Relaxed structures from a DFT study of these cases:
- trimethylaluminium adsorbed on a full inhibitor layer of (dimethylamino)trimethylsilane (bound by SiMe3(NMe2) + H* → SiC3H9* + C2H7N; 2.7 per nm²) on amorphous Al2O3 with 7.2 OH per nm²
- the reaction O-H* + AlMe3 → O-AlMe2* + CH4 (AlMe3 = trimethylaluminium) at a full inhibitor layer of (dimethylamino)trimethylsilane (bound by SiMe3(NMe2) + H* → SiC3H9* + C2H7N; 2.7 per nm²) on amorphous Al2O3 with 7.2 OH per nm²
- the reaction O-[C3H9Si]* + AlMe3 → O-AlMe2* + [C3H9Si]Me (AlMe3 = trimethylaluminium) at a full inhibitor layer of (dimethylamino)trimethylsilane (bound by SiMe3(NMe2) + H* → SiC3H9* + C2H7N; 2.7 per nm²) on amorphous Al2O3 with 7.2 OH per nm²
- the reaction AlMe3 → AlMe2* + Me* (AlMe3 = trimethylaluminium) at a full inhibitor layer of (dimethylamino)trimethylsilane (bound by SiMe3(NMe2) + H* → SiC3H9* + C2H7N; 2.7 per nm²) on amorphous Al2O3 with 7.2 OH per nm²
- trimethylaluminium adsorbed on a full inhibitor layer of (dimethylamino)trimethylsilane (bound by SiMe3(NMe2) + H* → SiC3H9* + C2H7N; 2.7 per nm²), less one molecule per cell, on amorphous Al2O3 with 7.2 OH per nm²
- the reaction O-H* + AlMe3 → O-AlMe2* + CH4 (AlMe3 = trimethylaluminium) at a full inhibitor layer of (dimethylamino)trimethylsilane (bound by SiMe3(NMe2) + H* → SiC3H9* + C2H7N; 2.7 per nm²), less one molecule per cell, on amorphous Al2O3 with 7.2 OH per nm²
- the reaction AlMe3 → AlMe2* + Me* (AlMe3 = trimethylaluminium) at a full inhibitor layer of (dimethylamino)trimethylsilane (bound by SiMe3(NMe2) + H* → SiC3H9* + C2H7N; 2.7 per nm²), less one molecule per cell, on amorphous Al2O3 with 7.2 OH per nm²
- the reaction O-[C3H9Si]* + AlMe3 → O-AlMe2* + [C3H9Si]Me (AlMe3 = trimethylaluminium) at a full inhibitor layer of (dimethylamino)trimethylsilane (bound by SiMe3(NMe2) + H* → SiC3H9* + C2H7N; 2.7 per nm²), less one molecule per cell, on amorphous Al2O3 with 7.2 OH per nm²

They can include metastable forms and reference structures, such as a clean host or a free molecule. Learned potentials proposed many of the starting structures, and made any amorphous part.

A slab (Al37C12H47O61Si3), relaxed in r2SCAN+rVV10 with the first 52 atoms held:
160
Lattice="10.3634 0 0 -0.0736 10.699 0 0 0 30" pbc="T T F"
H 0.559 4.656 6
H 9.607 0.713 6.199
H 5.632 10.403 6.731
O 0.467 5.129 6.829
O 9.748 10.666 6.761
H 9.216 6.821 7.071
O 5.081 10.394 7.52
H 5.85 3.325 7.611
H 1.074 0.032 7.696
O 8.667 6.339 7.703
O 9.895 2.857 7.856
O 7.309 9.059 7.923
O 7.394 1.112 8.008
O 5.21 2.731 8.013
O 2.407 3.369 8.13
Al 9.449 4.684 8.081
Al 1.776 5.05 8.104
O 2.843 6.349 8.106
Al 8.641 10.293 8.097
O 1.708 0.529 8.281
Al 1.059 2.227 8.485
Al 5.694 1.061 8.626
O 7.882 4.029 8.639
O 9.609 8.793 8.656
Al 8.473 2.212 8.85
Al 5.698 9.097 8.78
Al 8.071 7.672 8.858
O 3.776 9.044 9.201
Al 3.864 3.176 9.336
O 0.419 4.942 9.326
O 9.387 0.712 9.424
Al 3.141 7.388 9.432
O 4.031 1.361 9.509
O 6.329 7.542 9.528
Al 2.936 10.63 9.5
O 5.972 10.427 9.972
Al 6.879 4.149 10.114
O 0.801 2.328 10.245
O 5.134 4.168 10.174
Al 10.305 8.272 10.16
O 1.593 7.613 10.329
O 9.011 7.104 10.36
O 7.605 2.534 10.503
O 2.728 4.054 10.619
Al 0.226 0.58 10.739
O 4.096 6.629 10.674
Al 0.954 4.024 10.781
O 1.936 10.629 10.955
O 7.274 5.504 11.122
Al 5.875 6.843 11.183
O 9.971 9.604 11.252
Al 4.009 4.947 11.604
Al 5.877 10.116 11.639
Al 8.894 5.921 11.706
O 10.062 4.53 11.958
Al 8.006 1.808 12.088
Al 1.997 7.287 12.075
O 9.728 1.307 12.234
O 6.366 8.454 12.2
O 4.387 10.551 12.501
O 6.874 0.545 12.589
O 2.481 5.664 12.558
O 5.229 5.975 12.616
O 0.278 7.429 12.654
Al 2.551 10.402 12.693
O 4.51 3.578 12.763
Al 10.106 9.135 12.901
O 2.739 8.543 13.07
O 7.616 3.108 13.174
O 2.288 1.445 13.29
O 8.613 5.909 13.506
O 0.888 10.235 13.543
Al 0.366 1.211 13.758
Al 3.516 2.542 13.756
Al 6.013 3.346 13.781
Al 9.68 4.316 13.83
Al 7.08 8.52 13.879
Al 5.395 0.241 14.035
O 8.827 8.614 13.954
Al 2.254 5.428 14.289
Al 5.137 6.171 14.318
O 0.212 2.868 14.449
Al 9.942 7.024 14.419
O 5.065 1.917 14.485
O 0.546 5.5 14.519
O 2.592 3.736 14.718
H 1.636 3.358 14.78
O 6.497 7.157 14.801
O 6.652 9.999 14.818
O 6.016 4.726 14.892
O 3.495 6.587 14.872
O 3.881 10.011 14.889
Al 2.822 8.363 14.956
O 9.473 0.817 15.075
Al 7.629 5.606 15.13
O 0.978 8.018 15.157
O 8.631 4.128 15.337
Al 9.204 2.515 15.842
H 3.792 10.254 15.823
Al 8.065 10.597 15.791
H 1.801 1.463 15.873
O 8.859 6.743 15.893
H 0.861 8.184 16.104
H 8.556 7.579 16.296
O 7.648 1.554 16.394
O 2.874 8.582 16.718
H 3.21 1.992 16.787
H 1.178 5.096 16.8
C 2.177 1.639 16.879
O 8.413 9.349 16.944
H 7.093 1.795 17.142
H 6.638 3.974 17.175
H 5.856 7.273 17.247
H 2.832 4.642 17.283
H 5.652 10.085 17.278
H 2.196 0.669 17.376
O 9.934 2.778 17.505
H 4.479 6.193 17.499
C 1.781 4.626 17.581
H 7.626 5.394 17.583
H 4.363 0.313 17.948
Si 1.213 2.878 17.913
C 5.004 7.064 17.898
H 0.558 7.462 17.858
C 7.237 4.438 17.961
Si 3.858 8.532 18.017
C 4.89 10.106 18.063
H 9.469 6.551 18.279
H 0.775 10.256 18.302
H 1.678 5.242 18.475
C 10.031 7.458 18.492
Si 9.038 9.037 18.452
H 9.887 0.672 18.676
H 6.529 4.713 18.752
Al 8.652 3.386 18.876
H 5.397 6.778 18.875
C 10.227 10.388 18.886
H 5.414 10.194 19.015
H 7.388 1.026 19.053
H 0.032 7.376 19.521
H 6.968 8.103 19.452
C 2.922 8.403 19.624
H 2.269 1.603 19.742
C 7.795 1.801 19.71
C 1.555 2.429 19.697
H 2.376 7.461 19.697
C 7.725 8.827 19.756
H 2.211 9.215 19.777
H 0.135 10.356 19.944
H 0.152 4.974 19.987
H 7.231 9.757 20.033
H 0.666 2.121 20.244
H 1.982 3.28 20.23
C 9.572 4.49 20.24
H 6.942 2.188 20.283
H 8.434 1.282 20.43
H 3.641 8.43 20.448
H 8.883 5.3 20.51
H 8.21 8.434 20.654
H 9.747 3.912 21.153

A slab (Al37C12H47O61Si3), relaxed in r2SCAN+rVV10 with the first 52 atoms held:
160
Lattice="10.3634 0 0 -0.0736 10.699 0 0 0 30" pbc="T T F"
H 0.559 4.656 6
H 9.607 0.713 6.199
H 5.632 10.403 6.731
O 0.467 5.129 6.829
O 9.748 10.666 6.761
H 9.216 6.821 7.071
O 5.081 10.394 7.52
H 5.85 3.325 7.611
H 1.074 0.032 7.696
O 8.667 6.339 7.703
O 9.895 2.857 7.856
O 7.309 9.059 7.923
O 7.394 1.112 8.008
O 5.21 2.731 8.013
O 2.407 3.369 8.13
Al 9.449 4.684 8.081
Al 1.776 5.05 8.104
O 2.843 6.349 8.106
Al 8.641 10.293 8.097
O 1.708 0.529 8.281
Al 1.059 2.227 8.485
Al 5.694 1.061 8.626
O 7.882 4.029 8.639
O 9.609 8.793 8.656
Al 8.473 2.212 8.85
Al 5.698 9.097 8.78
Al 8.071 7.672 8.858
O 3.776 9.044 9.201
Al 3.864 3.176 9.336
O 0.419 4.942 9.326
O 9.387 0.712 9.424
Al 3.141 7.388 9.432
O 4.031 1.361 9.509
O 6.329 7.542 9.528
Al 2.936 10.63 9.5
O 5.972 10.427 9.972
Al 6.879 4.149 10.114
O 0.801 2.328 10.245
O 5.134 4.168 10.174
Al 10.305 8.272 10.16
O 1.593 7.613 10.329
O 9.011 7.104 10.36
O 7.605 2.534 10.503
O 2.728 4.054 10.619
Al 0.226 0.58 10.739
O 4.096 6.629 10.674
Al 0.954 4.024 10.781
O 1.936 10.629 10.955
O 7.274 5.504 11.122
Al 5.875 6.843 11.183
O 9.971 9.604 11.252
Al 4.009 4.947 11.604
Al 5.874 10.122 11.64
Al 8.897 5.916 11.698
O 10.061 4.526 11.958
Al 8.01 1.81 12.09
Al 1.998 7.286 12.077
O 9.732 1.308 12.239
O 6.365 8.456 12.19
O 4.385 10.555 12.503
O 6.875 0.55 12.587
O 2.476 5.659 12.557
O 5.23 5.97 12.611
O 0.282 7.432 12.659
Al 2.549 10.4 12.7
O 4.504 3.581 12.774
Al 10.105 9.136 12.9
O 2.743 8.538 13.074
O 7.617 3.111 13.178
O 2.283 1.443 13.306
O 8.613 5.911 13.493
O 0.889 10.231 13.545
Al 0.37 1.211 13.77
Al 3.511 2.543 13.768
Al 6.012 3.342 13.788
Al 9.674 4.313 13.835
Al 7.077 8.523 13.865
O 8.825 8.611 13.949
Al 5.384 0.239 14.042
Al 2.246 5.421 14.289
Al 5.128 6.166 14.31
Al 9.944 7.03 14.423
O 5.061 1.916 14.491
O 0.199 2.869 14.467
O 0.537 5.499 14.516
O 2.585 3.732 14.736
H 1.634 3.351 14.81
O 6.49 7.158 14.777
O 6.643 9.992 14.805
O 6.017 4.731 14.894
O 3.491 6.573 14.865
O 3.865 10.021 14.889
Al 2.83 8.353 14.96
O 9.485 0.81 15.08
Al 7.626 5.622 15.079
O 0.987 8.011 15.174
O 8.612 4.143 15.346
Al 9.172 2.515 15.841
H 3.791 10.241 15.831
Al 8.061 10.596 15.771
O 8.834 6.739 15.888
H 0.864 8.127 16.129
H 1.626 1.229 16.235
O 7.627 1.545 16.344
H 8.534 7.584 16.28
H 3.045 2.182 16.724
O 2.956 8.538 16.717
H 1.056 5.168 16.786
O 8.438 9.34 16.902
H 7.02 1.884 17.016
C 2.122 1.718 17.078
H 5.947 7.196 17.224
H 6.479 4.275 17.268
H 2.698 4.708 17.301
H 5.879 9.951 17.39
O 9.809 2.807 17.533
H 4.542 6.141 17.462
C 1.643 4.718 17.588
H 4.508 0.244 17.685
H 2.397 0.924 17.773
C 5.09 6.993 17.872
H 0.853 7.784 17.859
H 5.933 2.79 18.022
Si 1.069 2.989 17.992
H 9.851 6.653 17.981
Si 3.963 8.484 17.998
C 4.995 10.065 18.022
C 6.625 3.639 18.142
H 0.774 10.373 18.217
C 10.266 7.579 18.361
Si 9.122 9.048 18.388
H 1.542 5.367 18.459
H 9.871 0.723 18.723
H 5.472 6.684 18.847
C 10.247 10.442 18.843
Al 8.442 3.279 18.909
H 6.192 4.193 18.987
H 5.344 10.295 19.03
H 0.17 7.409 19.408
H 7.17 7.886 19.357
H 7.719 0.875 19.644
H 8.459 5.769 19.618
C 3.044 8.363 19.616
H 2.548 7.397 19.727
C 7.82 8.703 19.671
H 2.29 9.143 19.738
C 1.358 2.712 19.809
H 10.094 5.191 19.838
C 9.049 4.889 19.885
H 7.197 9.564 19.906
H 0.194 10.342 19.886
H 2.421 2.922 19.977
H 1.172 1.687 20.121
C 8.138 1.759 20.13
H 0.787 3.381 20.45
H 3.761 8.461 20.436
H 8.313 8.39 20.596
H 8.964 1.427 20.763
H 7.354 2.13 20.806
H 8.836 4.684 20.942

A slab (Al36C9H38O61Si3), relaxed in r2SCAN+rVV10 with the first 52 atoms held:
147
Lattice="10.3634 0 0 -0.0736 10.699 0 0 0 27.5" pbc="T T F"
H 0.559 4.656 6
H 9.607 0.713 6.199
H 5.632 10.403 6.731
O 0.467 5.129 6.829
O 9.748 10.666 6.761
H 9.216 6.821 7.071
O 5.081 10.394 7.52
H 5.85 3.325 7.611
H 1.074 0.032 7.696
O 8.667 6.339 7.703
O 9.895 2.857 7.856
O 7.309 9.059 7.923
O 7.394 1.112 8.008
O 5.21 2.731 8.013
O 2.407 3.369 8.13
Al 9.449 4.684 8.081
Al 1.776 5.05 8.104
O 2.843 6.349 8.106
Al 8.641 10.293 8.097
O 1.708 0.529 8.281
Al 1.059 2.227 8.485
Al 5.694 1.061 8.626
O 7.882 4.029 8.639
O 9.609 8.793 8.656
Al 8.473 2.212 8.85
Al 5.698 9.097 8.78
Al 8.071 7.672 8.858
O 3.776 9.044 9.201
Al 3.864 3.176 9.336
O 0.419 4.942 9.326
O 9.387 0.712 9.424
Al 3.141 7.388 9.432
O 4.031 1.361 9.509
O 6.329 7.542 9.528
Al 2.936 10.63 9.5
O 5.972 10.427 9.972
Al 6.879 4.149 10.114
O 0.801 2.328 10.245
O 5.134 4.168 10.174
Al 10.305 8.272 10.16
O 1.593 7.613 10.329
O 9.011 7.104 10.36
O 7.605 2.534 10.503
O 2.728 4.054 10.619
Al 0.226 0.58 10.739
O 4.096 6.629 10.674
Al 0.954 4.024 10.781
O 1.936 10.629 10.955
O 7.274 5.504 11.122
Al 5.875 6.843 11.183
O 9.971 9.604 11.252
Al 4.009 4.947 11.604
Al 5.878 10.121 11.643
Al 8.89 5.926 11.704
O 10.064 4.552 11.953
Al 8.006 1.816 12.091
Al 1.993 7.284 12.085
O 9.727 1.311 12.201
O 6.371 8.454 12.194
O 4.379 10.532 12.512
O 6.87 0.556 12.582
O 2.472 5.652 12.556
O 5.237 5.97 12.615
O 0.285 7.447 12.68
Al 2.541 10.389 12.694
O 4.499 3.595 12.8
Al 10.089 9.145 12.902
O 2.748 8.529 13.086
O 7.609 3.118 13.177
O 2.299 1.433 13.3
O 8.626 5.934 13.511
O 0.884 10.236 13.531
Al 0.37 1.222 13.716
Al 3.504 2.548 13.782
Al 6.015 3.335 13.808
Al 9.701 4.348 13.827
Al 7.073 8.52 13.873
Al 5.347 0.23 14.047
O 8.822 8.621 13.97
Al 2.256 5.398 14.288
Al 5.149 6.145 14.318
O 0.226 2.889 14.356
O 5.05 1.909 14.499
O 0.556 5.524 14.537
Al 9.964 7.054 14.456
H 1.602 3.337 14.794
O 2.571 3.713 14.773
O 6.502 7.152 14.797
O 6.609 9.995 14.794
O 9.412 0.846 14.937
O 6.045 4.721 14.923
O 3.506 6.542 14.859
O 3.86 9.995 14.933
Al 2.854 8.322 14.968
Al 7.656 5.626 15.099
O 1.006 8.039 15.209
O 8.657 4.159 15.354
Al 8.021 10.674 15.693
Al 9.261 2.519 15.783
O 8.86 6.764 15.945
H 3.833 10.162 15.888
H 0.909 8.144 16.166
O 7.629 1.627 16.312
H 8.542 7.602 16.333
O 3.029 8.422 16.73
O 8.383 9.496 16.897
H 2.983 2.408 16.981
H 1.868 5.199 17.036
H 7.068 1.859 17.054
O 10.222 2.524 17.207
H 5.725 6.707 17.169
H 4.32 5.692 17.55
H 5.848 9.568 17.547
H 0.637 0.169 17.637
H 0.239 5.513 17.637
C 1.184 5.015 17.868
C 4.916 6.543 17.887
H 1.054 9.195 17.937
C 2.626 2.354 18.012
Si 3.9 8.111 18.065
Si 0.953 3.187 18.202
H 2.591 1.303 18.309
C 5.09 9.53 18.335
C 0.438 10.014 18.308
Si 8.987 9.629 18.428
H 4.562 10.489 18.371
H 3.37 2.854 18.64
H 1.62 5.49 18.749
H 5.378 6.273 18.841
H 9.222 7.189 18.789
H 8.617 1.299 18.923
H 7.18 0.33 19.322
C 8.269 0.353 19.347
H 7.62 7.742 19.284
C 8.682 8 19.286
H 5.617 9.416 19.285
H 0.844 10.299 19.282
H 1.863 7.509 19.405
C 2.834 7.966 19.601
C 0.405 2.992 19.979
H 2.65 8.944 20.048
H 9.785 3.438 20.145
H 0.345 1.942 20.272
H 3.344 7.354 20.35
H 9.019 8.031 20.325
H 8.575 0.341 20.397
H 1.111 3.486 20.652

A slab (Al36C9H38O61Si3), relaxed in r2SCAN+rVV10 with the first 52 atoms held:
147
Lattice="10.3634 0 0 -0.0736 10.699 0 0 0 27.5" pbc="T T F"
H 0.559 4.656 6
H 9.607 0.713 6.199
H 5.632 10.403 6.731
O 0.467 5.129 6.829
O 9.748 10.666 6.761
H 9.216 6.821 7.071
O 5.081 10.394 7.52
H 5.85 3.325 7.611
H 1.074 0.032 7.696
O 8.667 6.339 7.703
O 9.895 2.857 7.856
O 7.309 9.059 7.923
O 7.394 1.112 8.008
O 5.21 2.731 8.013
O 2.407 3.369 8.13
Al 9.449 4.684 8.081
Al 1.776 5.05 8.104
O 2.843 6.349 8.106
Al 8.641 10.293 8.097
O 1.708 0.529 8.281
Al 1.059 2.227 8.485
Al 5.694 1.061 8.626
O 7.882 4.029 8.639
O 9.609 8.793 8.656
Al 8.473 2.212 8.85
Al 5.698 9.097 8.78
Al 8.071 7.672 8.858
O 3.776 9.044 9.201
Al 3.864 3.176 9.336
O 0.419 4.942 9.326
O 9.387 0.712 9.424
Al 3.141 7.388 9.432
O 4.031 1.361 9.509
O 6.329 7.542 9.528
Al 2.936 10.63 9.5
O 5.972 10.427 9.972
Al 6.879 4.149 10.114
O 0.801 2.328 10.245
O 5.134 4.168 10.174
Al 10.305 8.272 10.16
O 1.593 7.613 10.329
O 9.011 7.104 10.36
O 7.605 2.534 10.503
O 2.728 4.054 10.619
Al 0.226 0.58 10.739
O 4.096 6.629 10.674
Al 0.954 4.024 10.781
O 1.936 10.629 10.955
O 7.274 5.504 11.122
Al 5.875 6.843 11.183
O 9.971 9.604 11.252
Al 4.009 4.947 11.604
Al 5.877 10.121 11.641
Al 8.889 5.925 11.7
O 10.061 4.551 11.949
Al 8.005 1.815 12.092
Al 1.997 7.283 12.085
O 9.725 1.305 12.208
O 6.372 8.456 12.193
O 4.382 10.538 12.506
O 6.867 0.555 12.587
O 2.474 5.652 12.56
O 5.239 5.967 12.612
O 0.29 7.45 12.68
Al 2.546 10.391 12.698
O 4.493 3.596 12.805
Al 10.094 9.148 12.901
O 2.753 8.529 13.085
O 7.605 3.118 13.175
O 2.299 1.435 13.306
O 8.626 5.937 13.505
O 0.888 10.233 13.537
Al 0.37 1.219 13.726
Al 3.502 2.549 13.794
Al 6.012 3.342 13.808
Al 9.697 4.347 13.821
Al 7.08 8.527 13.87
Al 5.362 0.238 14.038
O 8.828 8.624 13.969
Al 2.256 5.398 14.296
Al 5.15 6.149 14.313
O 0.219 2.89 14.354
Al 9.968 7.054 14.447
O 5.055 1.913 14.504
O 0.552 5.52 14.526
H 1.602 3.339 14.808
O 2.569 3.712 14.788
O 6.506 7.155 14.78
O 6.619 9.999 14.801
O 6.042 4.726 14.927
O 3.512 6.541 14.858
O 3.86 10.006 14.916
O 9.427 0.846 14.966
Al 2.863 8.324 14.966
Al 7.654 5.634 15.092
O 1.018 8.02 15.216
O 8.649 4.165 15.346
Al 8.029 10.671 15.715
Al 9.261 2.533 15.789
O 8.861 6.768 15.933
H 3.827 10.208 15.863
H 0.946 8.053 16.18
O 7.64 1.626 16.329
H 8.552 7.603 16.334
O 3.044 8.408 16.725
O 8.386 9.488 16.921
H 7.022 1.882 17.016
H 1.99 5.291 17.116
O 10.222 2.6 17.209
H 0.24 5.56 17.207
H 6.076 7.346 17.171
H 2.935 2.463 17.275
H 0.572 0.392 17.543
H 5.67 10.162 17.451
H 4.881 6.114 17.639
C 1.103 5.168 17.747
H 1.185 9.467 17.723
H 4.192 0.198 17.933
C 5.323 7.078 17.914
Si 4.004 8.403 18.034
C 4.828 10.09 18.145
Si 0.84 3.377 18.241
C 0.505 10.195 18.168
C 2.527 2.561 18.287
Si 9.125 9.59 18.397
H 1.26 5.784 18.635
H 9.613 7.156 18.569
H 2.493 1.568 18.738
H 3.231 3.168 18.864
H 5.829 6.945 18.874
H 8.34 1.118 19.078
H 5.217 10.281 19.147
H 0.928 10.483 19.135
C 9.096 7.898 19.181
H 8.074 7.546 19.338
C 8.325 0.112 19.508
H 2.589 7.113 19.616
C 3.062 8.097 19.618
H 7.218 10.531 19.71
H 2.288 8.84 19.807
C 0.095 3.334 19.954
H 9.489 3.839 19.974
H 9.593 7.923 20.155
H 10.303 2.307 20.292
H 8.843 0.168 20.469
H 3.76 8.121 20.459
H 0.742 3.832 20.681

A slab (Al37C12H47O61Si3), relaxed in r2SCAN+rVV10 with the first 52 atoms held:
160
Lattice="10.3634 0 0 -0.0736 10.699 0 0 0 30" pbc="T T F"
H 0.559 4.656 6
H 9.607 0.713 6.199
H 5.632 10.403 6.731
O 0.467 5.129 6.829
O 9.748 10.666 6.761
H 9.216 6.821 7.071
O 5.081 10.394 7.52
H 5.85 3.325 7.611
H 1.074 0.032 7.696
O 8.667 6.339 7.703
O 9.895 2.857 7.856
O 7.309 9.059 7.923
O 7.394 1.112 8.008
O 5.21 2.731 8.013
O 2.407 3.369 8.13
Al 9.449 4.684 8.081
Al 1.776 5.05 8.104
O 2.843 6.349 8.106
Al 8.641 10.293 8.097
O 1.708 0.529 8.281
Al 1.059 2.227 8.485
Al 5.694 1.061 8.626
O 7.882 4.029 8.639
O 9.609 8.793 8.656
Al 8.473 2.212 8.85
Al 5.698 9.097 8.78
Al 8.071 7.672 8.858
O 3.776 9.044 9.201
Al 3.864 3.176 9.336
O 0.419 4.942 9.326
O 9.387 0.712 9.424
Al 3.141 7.388 9.432
O 4.031 1.361 9.509
O 6.329 7.542 9.528
Al 2.936 10.63 9.5
O 5.972 10.427 9.972
Al 6.879 4.149 10.114
O 0.801 2.328 10.245
O 5.134 4.168 10.174
Al 10.305 8.272 10.16
O 1.593 7.613 10.329
O 9.011 7.104 10.36
O 7.605 2.534 10.503
O 2.728 4.054 10.619
Al 0.226 0.58 10.739
O 4.096 6.629 10.674
Al 0.954 4.024 10.781
O 1.936 10.629 10.955
O 7.274 5.504 11.122
Al 5.875 6.843 11.183
O 9.971 9.604 11.252
Al 4.009 4.947 11.604
Al 5.866 10.112 11.641
Al 8.893 5.925 11.701
O 10.062 4.533 11.954
Al 7.997 1.797 12.087
Al 2 7.283 12.077
O 9.725 1.309 12.219
O 6.359 8.46 12.214
O 4.38 10.557 12.507
O 6.87 0.531 12.59
O 2.482 5.657 12.563
O 5.232 5.971 12.613
O 0.285 7.428 12.653
Al 2.548 10.396 12.693
O 4.489 3.586 12.783
Al 10.098 9.131 12.899
O 2.745 8.537 13.072
O 7.589 3.085 13.177
O 2.282 1.437 13.313
O 8.618 5.914 13.495
O 0.888 10.225 13.537
Al 0.36 1.197 13.741
Al 3.506 2.541 13.777
Al 5.998 3.348 13.797
Al 9.698 4.332 13.816
Al 7.083 8.559 13.903
O 8.827 8.589 13.941
Al 5.388 0.244 14.044
Al 2.259 5.419 14.296
Al 5.141 6.182 14.312
O 0.204 2.857 14.428
Al 9.941 7.032 14.416
O 5.053 1.917 14.495
O 0.551 5.504 14.514
H 1.64 3.348 14.827
O 2.588 3.726 14.767
O 6.501 7.171 14.795
O 6.016 4.738 14.897
O 3.499 6.579 14.874
O 3.886 9.992 14.904
O 6.647 10.038 14.852
O 9.415 0.797 14.997
Al 2.824 8.354 14.957
Al 7.632 5.617 15.099
O 0.979 8.015 15.164
O 8.623 4.133 15.296
Al 9.175 2.485 15.717
H 3.837 10.211 15.847
Al 8.078 0.007 15.879
O 8.861 6.734 15.901
H 0.877 8.168 16.114
H 8.553 7.569 16.301
H 1.791 1.359 16.56
O 7.726 1.614 16.605
O 2.876 8.542 16.724
H 0.777 5.299 16.862
O 8.387 9.381 16.949
H 3.114 2.369 17.177
H 2.471 4.87 17.192
H 5.854 7.268 17.211
C 2.171 1.888 17.443
O 9.805 2.755 17.418
H 6.335 4.38 17.367
H 4.511 6.166 17.547
C 1.456 4.865 17.598
H 7.938 5.081 17.645
H 5.773 10.029 17.559
H 4.345 0.265 17.685
C 5.033 7.059 17.902
C 7.208 4.358 18.026
H 0.298 7.324 17.968
Si 3.853 8.501 18.026
Al 8.027 2.57 18.122
Si 0.929 3.142 18.084
H 0.84 10.067 18.145
C 4.826 10.115 18.098
H 2.376 1.126 18.195
H 10.128 0.66 18.486
H 1.451 5.518 18.471
H 9.139 6.604 18.491
Si 8.986 9.117 18.468
C 9.807 7.453 18.633
C -0.017 10.35 18.762
H 4.966 2.741 18.875
H 5.475 6.802 18.867
H 6.876 4.735 18.997
H 5.066 10.387 19.128
H 3.907 4.031 19.478
H 2.318 7.383 19.63
C 2.899 8.308 19.619
H 6.973 8.277 19.592
H 10.196 7.405 19.656
C 4.465 3.138 19.756
H 2.215 9.134 19.814
C 7.653 9.113 19.768
H 7.069 10.026 19.814
H 0.309 10.366 19.805
C 7.916 1.81 19.926
C 0.734 3.107 19.934
H 6.903 1.445 20.126
H 8.608 1.024 20.222
H 3.789 2.387 20.159
H 10.303 3.798 20.233
H 0.488 2.123 20.332
H 1.654 3.452 20.41
H 5.212 3.398 20.503
H 3.608 8.26 20.45
H 8.066 2.65 20.615
H 8.114 8.961 20.748
